Relaxed point defects in SnCd14Te16 (I-42m)

Each is one defect in a periodic cell, named by the atoms that it adds and removes. Nearby atoms may have rearranged, and its site needn't be the most stable one. Unless it was free, the lattice is the bulk crystal's, which may come from another functional.

One interstitial Cu atom (Cd28CuSn2Te32), relaxed in r2SCAN+rVV10 with the lattice free:
63
Lattice="-12.9505 0 0 0 -12.9505 0 -12.9505 -12.9505 12.9678" pbc="T T T"
Cd -9.566 -9.567 0.012
Cd -3.355 -3.356 0.012
Te -7.874 -7.875 1.4
Te -5.047 -5.048 1.4
Te -11.277 -11.278 1.613
Te -4.844 -11.295 1.618
Te -1.627 -8.078 1.618
Te -11.294 -4.846 1.618
Te -8.077 -1.628 1.618
Te -1.644 -1.645 1.613
Cd -6.623 -9.645 3.1
Cd -9.644 -6.624 3.1
Cd -3.277 -6.299 3.1
Cd -6.298 -3.278 3.1
Cd -12.832 -16.159 3.292
Cd -9.714 -13.04 3.292
Cd -16.158 -12.833 3.292
Cd -13.039 -9.715 3.292
Te -4.835 -14.56 4.826
Te -8.086 -11.314 4.826
Te -11.313 -8.087 4.826
Te -4.817 -8.105 4.804
Te -14.559 -4.836 4.826
Te -8.104 -4.818 4.804
Te -11.446 -14.426 4.973
Te -14.425 -11.448 4.973
Cd -16.099 -16.1 6.467
Cd -9.772 -16.1 6.459
Cu -12.936 -12.937 6.463
Cd -6.461 -12.937 6.463
Cd -16.099 -9.773 6.459
Cd -9.772 -9.773 6.467
Cd -12.936 -6.462 6.463
Sn -6.461 -6.462 6.463
Te -14.425 -14.426 7.954
Te -11.446 -11.448 7.954
Te -21.055 -21.056 8.122
Te -14.559 -21.038 8.1
Te -17.767 -17.769 8.122
Te -11.313 -17.786 8.1
Te -21.037 -14.56 8.1
Te -17.785 -11.314 8.1
Cd -13.039 -16.159 9.634
Cd -16.158 -13.04 9.634
Cd -9.714 -12.833 9.634
Cd -12.832 -9.715 9.634
Cd -19.249 -22.595 9.826
Cd -16.228 -19.575 9.826
Cd -22.594 -19.25 9.826
Cd -19.574 -16.229 9.826
Te -14.594 -24.229 11.313
Te -11.294 -21.028 11.309
Te -14.577 -17.796 11.309
Te -24.228 -14.595 11.313
Te -17.795 -14.578 11.309
Te -21.027 -11.295 11.309
Te -17.998 -20.826 11.527
Te -20.825 -17.999 11.527
Cd -16.306 -22.517 12.915
Cd -12.936 -19.412 12.947
Cd -22.516 -16.307 12.915
Cd -19.411 -12.937 12.947
Sn -12.936 -12.937 12.947
